Relaxed structures from a DFT study of these cases:
- AlCl3 adsorbed on a full inhibitor layer of (dimethylamino)trimethylsilane (bound by SiMe3(NMe2) + H* → SiC3H9* + C2H7N; 0.7 per nm²) on methylated amorphous SiO2 (a model of SiOCH), with 2.8 Si-CH3 and 1.4 OH per nm²
- the reaction O-[C3H9Si]* + AlCl3 → O-AlCl2* + [C3H9Si]Cl at a full inhibitor layer of (dimethylamino)trimethylsilane (bound by SiMe3(NMe2) + H* → SiC3H9* + C2H7N; 0.7 per nm²) on methylated amorphous SiO2 (a model of SiOCH), with 2.8 Si-CH3 and 1.4 OH per nm²
- the reaction O-H* + AlCl3 → O-AlCl2* + HCl at a full inhibitor layer of (dimethylamino)trimethylsilane (bound by SiMe3(NMe2) + H* → SiC3H9* + C2H7N; 0.7 per nm²) on methylated amorphous SiO2 (a model of SiOCH), with 2.8 Si-CH3 and 1.4 OH per nm²

They can include metastable forms and reference structures, such as a clean host or a free molecule. Learned potentials proposed many of the starting structures, and made any amorphous part.

A slab (AlC7Cl3H28O56Si30), relaxed in r2SCAN+rVV10 with the first 34 atoms held:
125
Lattice="12.0481 0 0 -0.1842 12.0409 0 0 0 25" pbc="T T F"
H 6.495 8.504 6
H 1.397 2.37 6.221
H 5.891 4.253 6.189
H 11.44 11.547 6.236
O 0.269 11.591 6.618
O 0.771 2.226 6.933
O 8.161 3.645 7.092
H 10.633 4.226 7.212
Si 6.606 3.958 7.436
Si 6.571 8.685 7.449
Si 0.771 0.764 7.654
O 7.192 10.182 7.744
H 2.94 4.14 7.884
Si 9.444 3.98 8.027
O 5.941 2.668 8.148
O 7.549 7.546 8.092
O 5.076 8.57 8.086
O 2.237 0.405 8.21
O 6.488 5.182 8.481
O 9.145 0.083 8.704
O 11.695 0.874 8.784
O 9.067 5.368 8.81
O 3.884 10.753 8.875
O 9.703 2.679 8.951
Si 7.654 6.183 8.968
Si 7.948 10.878 9.001
Si 3.326 0.06 9.347
Si 10.2 1.178 9.301
Si 4.285 9.267 9.312
O 8.806 9.659 9.647
O 2.968 8.441 9.835
O 6.863 11.426 10.101
O 5.329 9.28 10.562
O 2.308 11.819 10.685
Si 3.013 4.299 9.33
O 3.021 5.894 9.467
O 4.473 1.161 9.663
Si 5.364 2.514 9.665
O 4.379 3.741 9.99
O 1.797 3.604 10.148
O 7.327 6.459 10.52
Si 2.847 7.023 10.579
O 6.542 2.625 10.789
O 10.326 1.09 10.907
Si 9.213 9.495 11.213
O 1.403 6.786 11.282
O 11.729 3.259 11.548
O 10.675 10.081 11.497
O 4.133 7.037 11.586
Si 1.3 3.323 11.668
O 9.047 7.978 11.715
Si 7.085 11.464 11.71
Si 10.462 2.339 11.934
O 9.032 3.152 11.864
Si 4.998 8.383 11.911
Si 7.567 2.419 12.029
Si 7.714 7.084 11.954
Si 2.029 0.305 12.139
O 7.904 0.846 12.074
O 8.164 10.348 12.09
O 1.978 1.935 12.208
O 0.364 11.814 12.413
O 6.435 7.951 12.505
O 1.7 4.581 12.639
O 5.847 11.236 12.74
Si 1.163 6.126 12.756
Si 11.407 10.632 12.833
O 4.047 9.247 12.896
O 8.051 5.968 13.042
O 2.837 11.65 13.235
O 10.744 1.844 13.431
O 11.717 6.109 13.385
O 0.185 9.346 13.353
O 7.023 2.785 13.507
O 1.934 7.206 13.713
H 9.223 3.882 13.805
Si 3.355 10.279 13.913
O 10.361 11.295 13.894
Si 1.113 8.475 14.36
Si 6.03 11.25 14.386
Si 10.274 0.753 14.534
H 7.106 9.111 14.541
Si 8.504 5.782 14.605
H 8.314 10.384 14.608
O 9.111 4.262 14.685
O 8.71 1.068 14.823
O 2.252 9.535 14.819
O 6.181 0.729 14.868
Si 7.307 1.911 14.894
Si 11.327 6.447 14.975
O 9.74 6.788 14.981
C 7.326 10.095 14.959
O 4.549 10.681 15.009
H 6.209 5.569 15.433
O 0.103 7.81 15.426
C 7.098 6.126 15.726
H 6.847 7.188 15.689
H 11.423 4.123 15.778
O 11.126 0.935 15.863
H 7.339 10.027 16.046
H 0.887 4.998 16.091
C 11.846 5.079 16.085
H 6.085 3.41 16.349
C 7.006 2.833 16.442
H 7.815 3.499 16.722
H 7.328 5.89 16.766
Al 4.299 10.379 16.9
Cl 4.319 8.272 17.027
H 11.531 5.285 17.11
H 0.014 10.418 17.081
H 6.852 2.1 17.236
H 10.309 10.237 17.215
Cl 2.541 11.431 17.356
Si 11.114 0.555 17.49
C 11.18 10.759 17.623
H 8.643 0.445 17.72
H 1.28 1.664 17.693
Cl 5.943 11.274 17.889
H 9.248 2.057 18.128
C 9.454 0.988 18.208
C 0.361 1.629 18.277
H -0.021 2.649 18.369
H 11.293 10.445 18.663
H 9.426 0.726 19.269
H 0.617 1.278 19.279

A slab (C7H28O56Si30), relaxed in r2SCAN+rVV10 with the first 34 atoms held:
121
Lattice="12.0481 0 0 -0.1842 12.0409 0 0 0 27.5" pbc="T T F"
H 6.495 8.504 6
H 1.397 2.37 6.221
H 5.891 4.253 6.189
H 11.44 11.547 6.235
O 0.269 11.591 6.618
O 0.771 2.226 6.933
O 8.161 3.645 7.092
H 10.633 4.226 7.212
Si 6.606 3.958 7.436
Si 6.571 8.685 7.449
Si 0.771 0.764 7.654
O 7.192 10.182 7.743
H 2.94 4.14 7.884
Si 9.444 3.98 8.027
O 5.941 2.668 8.148
O 7.549 7.546 8.092
O 5.076 8.57 8.086
O 2.237 0.405 8.21
O 6.488 5.182 8.481
O 9.145 0.083 8.704
O 11.695 0.874 8.784
O 9.067 5.368 8.81
O 3.884 10.753 8.875
O 9.703 2.679 8.951
Si 7.654 6.183 8.968
Si 7.948 10.878 9
Si 3.326 0.06 9.347
Si 10.2 1.178 9.301
Si 4.285 9.267 9.312
O 8.806 9.659 9.647
O 2.968 8.441 9.835
O 6.863 11.426 10.101
O 5.329 9.28 10.562
O 2.308 11.819 10.685
Si 3.018 4.298 9.33
O 3.015 5.893 9.466
O 4.472 1.164 9.661
Si 5.366 2.513 9.669
O 4.386 3.746 9.99
O 1.805 3.597 10.148
O 7.306 6.461 10.517
Si 2.849 7.023 10.577
O 6.536 2.621 10.808
O 10.325 1.09 10.903
Si 9.201 9.482 11.213
O 1.404 6.789 11.281
O 11.727 3.268 11.531
O 10.677 10.031 11.486
O 4.133 7.032 11.582
Si 1.298 3.316 11.663
O 9.02 7.968 11.718
Si 7.092 11.468 11.715
Si 10.466 2.343 11.92
O 9.036 3.16 11.863
Si 4.968 8.4 11.917
Si 7.578 2.411 12.034
Si 7.676 7.091 11.951
Si 2.004 0.293 12.133
O 7.937 0.845 12.066
O 8.171 10.347 12.097
O 1.961 1.927 12.212
O 0.315 11.827 12.341
O 6.408 7.962 12.517
O 1.689 4.574 12.639
Si 1.157 6.121 12.746
O 5.862 11.27 12.743
Si 11.422 10.612 12.796
O 3.978 9.248 12.868
O 8.009 5.966 13.037
O 0.244 9.357 13.32
O 2.737 11.616 13.261
O 10.759 1.837 13.411
O 11.699 6.118 13.355
O 7.07 2.758 13.535
O 1.928 7.177 13.729
H 9.205 3.883 13.76
O 10.385 11.26 13.881
Si 3.354 10.279 13.956
Si 1.129 8.473 14.354
Si 5.963 11.248 14.408
Si 10.327 0.724 14.499
O 9.15 4.275 14.641
Si 8.5 5.776 14.58
H 7.097 9.126 14.661
H 8.281 10.421 14.754
O 6.229 0.726 14.933
O 8.78 1.032 14.852
Si 7.374 1.872 14.91
Si 11.309 6.459 14.939
O 2.263 9.496 14.879
O 4.53 10.713 14.949
O 9.72 6.797 14.967
C 7.275 10.131 15.045
H 6.223 5.498 15.431
O 0.077 7.822 15.397
H 11.432 4.132 15.729
C 7.097 6.079 15.725
H 6.826 7.136 15.685
O 11.25 0.909 15.79
C 11.838 5.091 16.049
H 0.881 5.026 16.058
H 7.213 10.099 16.136
C 7.194 2.791 16.486
H 6.282 3.39 16.489
H 8.042 3.432 16.707
H 7.345 5.84 16.76
H 11.014 10.059 16.806
H 0.673 10.497 16.847
H 11.513 5.282 17.075
H 7.098 2.046 17.28
C 11.759 10.656 17.338
Si 11.489 0.417 17.353
H 1.726 1.334 17.431
H 9.082 0.123 17.852
C 0.82 1.462 18.028
H 0.557 2.522 18.013
C 9.903 0.698 18.29
H 9.618 1.752 18.27
H 11.838 10.256 18.352
H 1.057 1.188 19.058
H 9.999 0.397 19.336

A slab (C7H28O56Si30), relaxed in r2SCAN+rVV10 with the first 34 atoms held:
121
Lattice="12.0481 0 0 -0.1842 12.0409 0 0 0 27.5" pbc="T T F"
H 6.495 8.504 6
H 1.397 2.37 6.221
H 5.891 4.253 6.189
H 11.44 11.547 6.235
O 0.269 11.591 6.618
O 0.771 2.226 6.933
O 8.161 3.645 7.092
H 10.633 4.226 7.212
Si 6.606 3.958 7.436
Si 6.571 8.685 7.449
Si 0.771 0.764 7.654
O 7.192 10.182 7.743
H 2.94 4.14 7.884
Si 9.444 3.98 8.027
O 5.941 2.668 8.148
O 7.549 7.546 8.092
O 5.076 8.57 8.086
O 2.237 0.405 8.21
O 6.488 5.182 8.481
O 9.145 0.083 8.704
O 11.695 0.874 8.784
O 9.067 5.368 8.81
O 3.884 10.753 8.875
O 9.703 2.679 8.951
Si 7.654 6.183 8.968
Si 7.948 10.878 9
Si 3.326 0.06 9.347
Si 10.2 1.178 9.301
Si 4.285 9.267 9.312
O 8.806 9.659 9.647
O 2.968 8.441 9.835
O 6.863 11.426 10.101
O 5.329 9.28 10.562
O 2.308 11.819 10.685
Si 3.014 4.297 9.331
O 3.008 5.892 9.466
O 4.473 1.164 9.663
Si 5.366 2.516 9.669
O 4.383 3.746 9.989
O 1.803 3.595 10.154
O 7.308 6.465 10.516
Si 2.851 7.022 10.578
O 6.539 2.636 10.803
O 10.325 1.086 10.904
Si 9.202 9.486 11.214
O 1.41 6.791 11.29
O 11.731 3.253 11.55
O 10.678 10.037 11.488
O 4.139 7.028 11.577
Si 1.302 3.311 11.671
O 9.021 7.972 11.721
Si 7.089 11.47 11.715
Si 10.469 2.326 11.935
O 9.044 3.154 11.878
Si 4.972 8.397 11.916
Si 7.577 2.417 12.033
Si 7.678 7.093 11.951
Si 2.008 0.291 12.133
O 7.927 0.852 12.052
O 8.174 10.355 12.098
O 1.972 1.926 12.222
O 0.319 11.832 12.343
O 6.412 7.965 12.517
O 1.689 4.571 12.648
O 5.861 11.271 12.747
Si 1.16 6.118 12.752
Si 11.434 10.608 12.796
O 3.98 9.238 12.871
O 8.005 5.963 13.032
O 0.271 9.352 13.293
O 2.743 11.604 13.253
O 10.765 1.809 13.423
O 11.7 6.124 13.354
O 7.059 2.766 13.531
H 9.216 3.887 13.731
O 1.934 7.166 13.742
O 10.416 11.24 13.906
Si 3.358 10.27 13.955
Si 1.135 8.472 14.346
Si 5.956 11.259 14.414
Si 10.303 0.701 14.511
O 9.178 4.276 14.615
Si 8.505 5.766 14.572
H 8.267 10.377 14.69
O 8.74 0.988 14.784
H 7.032 9.127 14.758
O 6.193 0.744 14.93
Si 7.363 1.864 14.896
Si 11.301 6.475 14.933
O 2.262 9.496 14.882
O 9.712 6.804 14.958
O 4.527 10.712 14.953
C 7.27 10.149 15.057
H 6.231 5.462 15.422
O 0.066 7.843 15.386
H 2.222 0.574 15.483
H 1.726 2.252 15.699
H 11.464 4.149 15.714
C 7.105 6.038 15.728
H 6.83 7.095 15.718
O 11.103 0.908 15.869
H 0.876 5.086 16.108
C 11.833 5.117 16.055
H 7.276 10.194 16.149
C 1.853 1.296 16.214
C 7.271 2.76 16.493
H 6.365 3.362 16.567
H 0.23 10.338 16.642
H 8.137 3.39 16.674
H 7.358 5.772 16.754
Si 0.256 0.742 16.988
H 2.636 1.421 16.967
H 11.46 5.293 17.067
H 7.224 1.996 17.273
C 0.124 10.998 17.506
H 11.251 10.716 18.025
H 11.716 2.869 18.101
H 0.965 10.797 18.177
C 11.849 1.834 18.425
H 10.919 1.506 18.892
H 0.581 1.822 19.19

A slab (AlC7Cl2H27O56Si30), relaxed in r2SCAN+rVV10 with the first 34 atoms held:
123
Lattice="12.0481 0 0 -0.1842 12.0409 0 0 0 25" pbc="T T F"
H 6.495 8.504 6
H 1.397 2.37 6.221
H 5.891 4.253 6.189
H 11.44 11.547 6.236
O 0.269 11.591 6.618
O 0.771 2.226 6.933
O 8.161 3.645 7.092
H 10.633 4.226 7.212
Si 6.606 3.958 7.436
Si 6.571 8.685 7.449
Si 0.771 0.764 7.654
O 7.192 10.182 7.744
H 2.94 4.14 7.884
Si 9.444 3.98 8.027
O 5.941 2.668 8.148
O 7.549 7.546 8.092
O 5.076 8.57 8.086
O 2.237 0.405 8.21
O 6.488 5.182 8.481
O 9.145 0.083 8.704
O 11.695 0.874 8.784
O 9.067 5.368 8.81
O 3.884 10.753 8.875
O 9.703 2.679 8.951
Si 7.654 6.183 8.968
Si 7.948 10.878 9.001
Si 3.326 0.06 9.347
Si 10.2 1.178 9.301
Si 4.285 9.267 9.312
O 8.806 9.659 9.647
O 2.968 8.441 9.835
O 6.863 11.426 10.101
O 5.329 9.28 10.562
O 2.308 11.819 10.685
Si 3.013 4.303 9.325
O 3.026 5.899 9.433
O 4.467 1.165 9.658
Si 5.355 2.517 9.661
O 4.378 3.748 9.987
O 1.802 3.619 10.159
O 7.336 6.422 10.533
Si 2.851 7.015 10.557
O 6.518 2.62 10.795
O 10.309 1.097 10.912
O 1.394 6.78 11.23
Si 9.194 9.486 11.223
O 11.716 3.261 11.511
O 10.653 10.069 11.532
O 4.137 7.011 11.561
Si 1.281 3.325 11.666
O 9.014 7.969 11.732
Si 7.085 11.477 11.709
O 9.007 3.179 11.766
Si 10.427 2.379 11.911
Si 4.972 8.379 11.901
Si 7.572 2.451 12.011
Si 7.691 7.054 11.97
Si 2.003 0.299 12.129
O 7.876 0.867 12.124
O 8.17 10.367 12.099
O 1.967 1.939 12.214
O 0.307 11.868 12.374
O 6.415 7.946 12.49
O 1.627 4.597 12.648
Si 1.104 6.152 12.702
O 5.834 11.207 12.694
Si 11.367 10.691 12.844
O 3.973 9.206 12.861
O 7.997 5.954 13.112
O 2.752 11.587 13.228
O 11.627 6.208 13.261
O 10.691 1.932 13.43
O 0.165 9.438 13.416
O 7.057 2.859 13.502
O 1.877 7.219 13.67
Si 3.356 10.248 13.938
O 10.334 11.392 13.909
Si 5.962 11.214 14.349
Si 1.094 8.494 14.355
H 7.452 9.286 14.502
Si 10.276 0.854 14.558
Si 8.262 6.142 14.724
O 6.192 0.721 14.787
Si 7.263 1.92 14.831
Si 11.21 6.521 14.843
H 6.309 7.67 14.823
O 9.657 6.989 14.876
O 2.26 9.488 14.87
O 4.55 10.666 14.926
H 8.312 10.743 14.912
O 8.736 1.236 14.955
C 7.359 10.235 15.021
H 2.033 0.614 15.082
O 0.069 7.789 15.389
H 11.178 4.135 15.494
O 8.542 4.74 15.497
C 6.779 6.948 15.481
H 6.032 6.173 15.68
H 0.688 4.912 15.796
O 11.162 1.022 15.873
C 11.652 5.049 15.853
H 11.629 10.199 16.026
C 1.936 0.929 16.119
H 2.03 2.019 16.141
H 7.181 10.037 16.08
H 6.407 3.856 16.239
C 6.647 2.798 16.369
H 7.005 7.427 16.432
H 5.688 2.341 16.626
H 2.78 0.503 16.667
Si 0.308 0.428 16.865
H 11.402 5.178 16.907
C -0.141 10.633 16.986
Al 8.345 4.293 17.127
H 7.24 2.564 17.27
H 0.743 10.106 17.349
H 11.084 10.418 17.674
Cl 9.693 3 18.048
Cl 7.358 5.533 18.497
C 0.228 1.151 18.576
H 0.366 2.232 18.587
H 11.346 0.919 19.095
H 1.047 0.707 19.153

A slab (C7H28O56Si30), relaxed in r2SCAN+rVV10 with the first 34 atoms held:
121
Lattice="12.0481 0 0 -0.1842 12.0409 0 0 0 27.5" pbc="T T F"
H 6.495 8.504 6
H 1.397 2.37 6.221
H 5.891 4.253 6.189
H 11.44 11.547 6.235
O 0.269 11.591 6.618
O 0.771 2.226 6.933
O 8.161 3.645 7.092
H 10.633 4.226 7.212
Si 6.606 3.958 7.436
Si 6.571 8.685 7.449
Si 0.771 0.764 7.654
O 7.192 10.182 7.743
H 2.94 4.14 7.884
Si 9.444 3.98 8.027
O 5.941 2.668 8.148
O 7.549 7.546 8.092
O 5.076 8.57 8.086
O 2.237 0.405 8.21
O 6.488 5.182 8.481
O 9.145 0.083 8.704
O 11.695 0.874 8.784
O 9.067 5.368 8.81
O 3.884 10.753 8.875
O 9.703 2.679 8.951
Si 7.654 6.183 8.968
Si 7.948 10.878 9
Si 3.326 0.06 9.347
Si 10.2 1.178 9.301
Si 4.285 9.267 9.312
O 8.806 9.659 9.647
O 2.968 8.441 9.835
O 6.863 11.426 10.101
O 5.329 9.28 10.562
O 2.308 11.819 10.685
Si 3.016 4.3 9.331
O 3.015 5.894 9.468
O 4.473 1.164 9.664
Si 5.368 2.514 9.671
O 4.384 3.744 9.991
O 1.802 3.607 10.155
O 7.303 6.467 10.514
Si 2.85 7.024 10.581
O 6.539 2.63 10.81
O 10.325 1.085 10.904
Si 9.203 9.482 11.212
O 1.409 6.789 11.292
O 11.729 3.255 11.548
O 10.682 10.029 11.469
O 4.135 7.033 11.584
Si 1.299 3.317 11.67
O 9.02 7.968 11.72
Si 7.093 11.466 11.715
Si 10.472 2.323 11.938
O 9.046 3.15 11.883
Si 7.674 7.093 11.949
Si 4.97 8.401 11.917
Si 7.58 2.412 12.039
Si 2.006 0.298 12.13
O 7.933 0.847 12.059
O 8.177 10.351 12.097
O 1.974 1.932 12.213
O 0.314 11.841 12.332
O 6.41 7.967 12.517
O 1.678 4.574 12.655
O 5.865 11.268 12.747
Si 1.153 6.123 12.757
Si 11.436 10.608 12.774
O 3.978 9.25 12.866
O 7.996 5.959 13.027
O 0.29 9.361 13.263
O 2.736 11.62 13.259
O 10.776 1.806 13.426
O 11.691 6.136 13.357
O 7.073 2.756 13.542
H 9.216 3.892 13.738
O 1.926 7.17 13.748
O 10.402 11.229 13.873
Si 3.357 10.282 13.952
Si 1.133 8.486 14.336
Si 5.964 11.248 14.413
Si 10.325 0.683 14.507
O 9.182 4.289 14.619
Si 8.496 5.774 14.567
H 7.066 9.116 14.683
H 8.274 10.39 14.747
O 8.771 0.993 14.813
O 6.221 0.728 14.938
Si 7.384 1.856 14.907
Si 11.285 6.511 14.929
O 9.693 6.827 14.945
O 2.265 9.501 14.875
O 4.526 10.719 14.95
C 7.266 10.123 15.051
H 1.326 2.697 15.2
H 2.315 1.239 15.267
H 6.24 5.416 15.436
O 0.046 7.883 15.37
C 7.09 6.039 15.717
H 6.774 7.082 15.661
O 11.165 0.819 15.85
H 11.37 4.221 15.803
C 1.743 1.945 15.874
H 0.851 5.084 16.076
C 11.81 5.178 16.081
H 7.217 10.106 16.143
H 2.451 2.45 16.536
C 7.267 2.758 16.499
H 6.339 3.326 16.57
H 8.109 3.42 16.677
H 1.172 10.84 16.667
Si 0.408 1.081 16.847
H 7.354 5.827 16.754
H 11.507 5.421 17.102
H 7.247 1.997 17.284
C 0.816 11.478 17.477
H 11.365 3.036 17.92
H 0.018 10.947 18.001
H 1.646 11.608 18.176
C 11.838 2.116 18.266
H 11.103 1.559 18.852
H 0.609 2.392 18.936

A slab (AlC7Cl3H28O56Si30), relaxed in r2SCAN+rVV10 with the first 34 atoms held:
125
Lattice="12.0481 0 0 -0.1842 12.0409 0 0 0 25" pbc="T T F"
H 6.495 8.504 6
H 1.397 2.37 6.221
H 5.891 4.253 6.189
H 11.44 11.547 6.236
O 0.269 11.591 6.618
O 0.771 2.226 6.933
O 8.161 3.645 7.092
H 10.633 4.226 7.212
Si 6.606 3.958 7.436
Si 6.571 8.685 7.449
Si 0.771 0.764 7.654
O 7.192 10.182 7.744
H 2.94 4.14 7.884
Si 9.444 3.98 8.027
O 5.941 2.668 8.148
O 7.549 7.546 8.092
O 5.076 8.57 8.086
O 2.237 0.405 8.21
O 6.488 5.182 8.481
O 9.145 0.083 8.704
O 11.695 0.874 8.784
O 9.067 5.368 8.81
O 3.884 10.753 8.875
O 9.703 2.679 8.951
Si 7.654 6.183 8.968
Si 7.948 10.878 9.001
Si 3.326 0.06 9.347
Si 10.2 1.178 9.301
Si 4.285 9.267 9.312
O 8.806 9.659 9.647
O 2.968 8.441 9.835
O 6.863 11.426 10.101
O 5.329 9.28 10.562
O 2.308 11.819 10.685
Si 3.017 4.301 9.33
O 3.02 5.896 9.466
O 4.473 1.164 9.663
Si 5.367 2.514 9.669
O 4.383 3.744 9.991
O 1.801 3.608 10.153
O 7.305 6.463 10.516
Si 2.851 7.023 10.58
O 6.538 2.631 10.805
O 10.329 1.092 10.904
Si 9.201 9.482 11.214
O 1.41 6.784 11.288
O 11.728 3.266 11.543
O 10.679 10.026 11.483
O 4.135 7.034 11.586
Si 1.298 3.318 11.667
O 9.019 7.967 11.718
Si 7.094 11.472 11.715
Si 10.469 2.335 11.932
O 9.042 3.159 11.876
Si 4.973 8.401 11.919
O 7.942 0.852 12.048
Si 7.58 2.415 12.032
Si 7.676 7.09 11.951
Si 2 0.292 12.129
O 8.169 10.348 12.097
O 1.967 1.928 12.206
O 0.312 11.831 12.339
O 6.411 7.964 12.518
O 1.69 4.572 12.653
Si 1.159 6.122 12.755
Si 11.425 10.607 12.793
O 5.865 11.293 12.75
O 3.991 9.252 12.875
O 8 5.96 13.033
O 0.262 9.358 13.307
O 2.735 11.612 13.253
O 10.768 1.825 13.422
O 11.698 6.118 13.356
O 7.055 2.756 13.53
H 9.217 3.892 13.75
O 1.927 7.177 13.74
O 10.384 11.248 13.871
Si 3.352 10.278 13.957
Si 1.128 8.48 14.361
Si 5.956 11.27 14.416
Si 10.316 0.706 14.504
O 9.143 4.273 14.636
Si 8.493 5.773 14.576
H 7.039 9.137 14.714
H 8.264 10.398 14.732
O 8.752 1.001 14.796
H 3.256 1.923 14.914
Si 7.377 1.872 14.904
Si 11.298 6.47 14.936
O 2.268 9.497 14.883
O 6.198 0.753 14.951
O 9.71 6.801 14.952
O 4.518 10.739 14.952
C 7.258 10.149 15.059
H 1.702 1.133 15.193
H 1.802 2.896 15.213
H 6.201 5.547 15.414
O 0.065 7.83 15.391
C 2.325 1.979 15.486
H 11.47 4.132 15.699
C 7.097 6.084 15.728
H 6.865 7.151 15.725
O 11.186 0.87 15.826
H 0.867 5.085 16.111
C 11.823 5.101 16.052
H 7.227 10.156 16.151
C 7.263 2.794 16.486
H 6.454 3.523 16.465
H 8.188 3.306 16.737
H 7.339 5.804 16.753
H 11.444 5.258 17.065
H 4.56 0.334 17.332
Si 2.728 1.905 17.282
H 7.051 2.064 17.271
Al 11.358 0.35 17.436
H 2.845 11.51 17.484
H 4.515 3.535 17.612
Cl 0.137 10.557 17.638
H 2.941 4.341 17.664
C 3.575 0.356 17.809
C 3.487 3.447 17.971
Cl 0.784 1.94 18.318
Cl 9.673 0.658 18.661
H 3.708 0.31 18.891
H 3.52 3.42 19.062

A slab (AlC4Cl2H19O56Si29), relaxed in r2SCAN+rVV10 with the first 34 atoms held:
111
Lattice="12.0481 0 0 -0.1842 12.0409 0 0 0 25" pbc="T T F"
H 6.495 8.504 6
H 1.397 2.37 6.221
H 5.891 4.253 6.189
H 11.44 11.547 6.235
O 0.269 11.591 6.618
O 0.771 2.226 6.933
O 8.161 3.645 7.092
H 10.633 4.226 7.212
Si 6.606 3.958 7.436
Si 6.571 8.685 7.449
Si 0.771 0.764 7.654
O 7.192 10.182 7.744
H 2.94 4.14 7.884
Si 9.444 3.98 8.027
O 5.941 2.668 8.148
O 7.549 7.546 8.092
O 5.076 8.57 8.086
O 2.237 0.405 8.21
O 6.488 5.182 8.481
O 9.145 0.083 8.704
O 11.695 0.874 8.784
O 9.067 5.368 8.81
O 3.884 10.753 8.875
O 9.703 2.679 8.951
Si 7.654 6.183 8.968
Si 7.948 10.878 9.001
Si 3.326 0.06 9.347
Si 10.2 1.178 9.301
Si 4.285 9.267 9.312
O 8.806 9.659 9.647
O 2.968 8.441 9.835
O 6.863 11.426 10.101
O 5.329 9.28 10.562
O 2.308 11.819 10.685
Si 3.017 4.299 9.328
O 3.02 5.894 9.461
O 4.473 1.163 9.66
Si 5.365 2.513 9.669
O 4.383 3.744 9.99
O 1.8 3.604 10.145
O 7.308 6.462 10.517
Si 2.853 7.022 10.575
O 6.533 2.624 10.809
O 10.325 1.091 10.903
Si 9.199 9.485 11.216
O 1.408 6.788 11.277
O 11.723 3.271 11.531
O 10.671 10.041 11.501
O 4.137 7.03 11.579
Si 1.296 3.315 11.659
O 9.021 7.97 11.718
Si 7.087 11.467 11.716
Si 10.463 2.345 11.916
O 9.032 3.16 11.864
Si 4.969 8.399 11.918
Si 7.573 2.41 12.036
Si 7.677 7.092 11.951
Si 2.006 0.291 12.134
O 7.934 0.846 12.062
O 8.167 10.348 12.099
O 1.959 1.925 12.199
O 0.319 11.823 12.351
O 6.41 7.962 12.516
O 1.685 4.572 12.639
Si 1.159 6.12 12.739
O 5.857 11.271 12.743
Si 11.426 10.609 12.811
O 3.977 9.241 12.872
O 8.011 5.966 13.036
O 11.696 6.125 13.338
O 0.238 9.344 13.327
O 2.743 11.608 13.253
O 10.759 1.837 13.408
O 7.068 2.758 13.538
H 9.18 3.877 13.724
O 1.929 7.171 13.728
O 10.408 11.262 13.914
Si 3.352 10.275 13.959
Si 1.131 8.465 14.357
Si 5.959 11.247 14.411
Si 10.322 0.728 14.504
O 9.165 4.263 14.611
Si 8.5 5.76 14.577
H 7.077 9.121 14.668
H 8.275 10.406 14.749
O 8.774 1.021 14.836
O 6.221 0.727 14.931
Si 7.37 1.866 14.912
Si 11.31 6.452 14.923
O 2.258 9.494 14.88
O 9.722 6.777 14.975
C 7.268 10.127 15.045
O 4.527 10.71 14.951
H 6.226 5.463 15.422
O 0.082 7.802 15.401
H 11.366 4.127 15.589
Cl 2.22 2.047 15.706
C 7.098 6.045 15.724
H 6.822 7.101 15.694
O 11.215 0.953 15.817
H 0.878 4.932 15.956
C 11.838 5.032 15.984
H 7.212 10.103 16.137
C 7.227 2.768 16.501
Al 0.378 1.785 16.619
H 6.301 3.341 16.556
H 8.069 3.423 16.702
H 7.344 5.797 16.757
H 11.534 5.167 17.023
H 7.184 2.006 17.283
Cl 0.088 2.315 18.6
